Relaxed structures: Pm-3m YB6(111) on P63/mmc Zr(0001)

1 cell of YB6(111) on 3 of Zr(0001), with [1-10] along [1-100]; the film is strained by −3.0% and −3.0% in the plane and +4.0% along its normal. The learned potential PET-MAD placed the film on the substrate, for up to three pairs of terminations. DFT then relaxed up to 6 Å on each side of the interface, with the rest of the substrate held and the rest of the film rigid, and the same atoms of each slab alone.

The interface (30 B, 5 Y and 15 Zr atoms), relaxed in r2SCAN+rVV10:
50
Lattice="0 5.6055 0 -4.8545 -2.8027 0 0 0 35.84" pbc="T T F"
Zr -3.248 -1.869 6.579
Zr -1.63 0.934 6.579
Zr -0.012 3.737 6.579
Zr -4.854 -0.936 9.006
Zr -3.236 1.866 9.006
Zr -1.617 4.669 9.006
Zr -3.236 -1.868 11.614
Zr -1.618 0.934 11.614
Zr 0 3.737 11.614
Zr -0.014 1.7 14.149
Zr -1.727 -0.888 14.205
Zr -3.101 1.888 14.188
Zr -4.797 0.833 16.47
Zr -1.618 0.907 16.931
Zr -3.262 3.703 16.866
B -3.408 0.084 18.434
B -0.041 2.082 18.449
B -3.516 -1.489 19.1
Y -0.597 4.702 19.536
B -2.729 1.085 19.589
B -1.238 1.961 19.604
B -2.782 2.865 19.767
B -1.706 1.023 21.075
B -3.201 1.857 21.124
B -1.704 2.735 21.131
Y -3.842 -0.904 21.637
B -1.093 -0.048 22.153
B -4.438 1.873 22.185
B -1.096 3.813 22.191
B -1.596 -0.905 23.6
B -0.104 -0.048 23.6
B -0.097 3.828 23.604
Y -2.218 1.888 24.15
B -4.33 -1.774 24.645
B -2.842 -0.917 24.646
B -4.329 -0.057 24.645
B -3.336 -1.78 26.058
B -4.833 -0.912 26.057
B -3.335 -0.051 26.056
Y -0.596 4.695 26.622
B -2.705 1.036 27.061
B -1.233 1.889 27.063
B -2.709 2.738 27.064
B -1.725 1.045 28.511
B -3.19 1.885 28.511
B -1.732 2.731 28.513
Y -3.837 -0.912 28.733
B -1.052 -0.12 29.344
B -4.535 1.881 29.349
B -1.06 3.897 29.349

The strained slab of Pm-3m YB6(111) alone (30 B and 5 Y atoms), relaxed in r2SCAN+rVV10:
35
Lattice="0 5.6055 0 -4.8545 -2.8027 0 0 0 24" pbc="T T F"
B -3.347 -1.748 6.638
B -4.732 -0.948 6.64
B -3.346 -0.15 6.648
Y -0.569 4.665 7.292
B -1.201 1.856 7.541
B -2.684 2.712 7.54
B -2.686 0.996 7.552
B -1.688 0.998 8.993
B -3.184 1.863 8.992
B -1.689 2.724 8.99
Y -3.804 -0.939 9.42
B -1.07 -0.074 10.046
B -4.421 1.862 10.044
B -1.071 3.795 10.041
B -0.072 3.796 11.464
B -1.568 4.659 11.465
B -0.074 5.522 11.467
Y -2.192 1.856 12.009
B -4.304 -1.805 12.505
B -2.817 -0.949 12.506
B -4.303 -0.088 12.505
B -3.31 -1.811 13.918
B -4.807 -0.943 13.917
B -3.309 -0.082 13.916
Y -0.571 4.663 14.482
B -2.68 1.004 14.921
B -1.207 1.858 14.923
B -2.683 2.707 14.924
B -1.699 1.013 16.371
B -3.164 1.854 16.371
B -1.706 2.7 16.373
Y -3.811 -0.943 16.592
B -1.026 -0.152 17.204
B -4.509 1.85 17.208
B -1.034 3.865 17.209
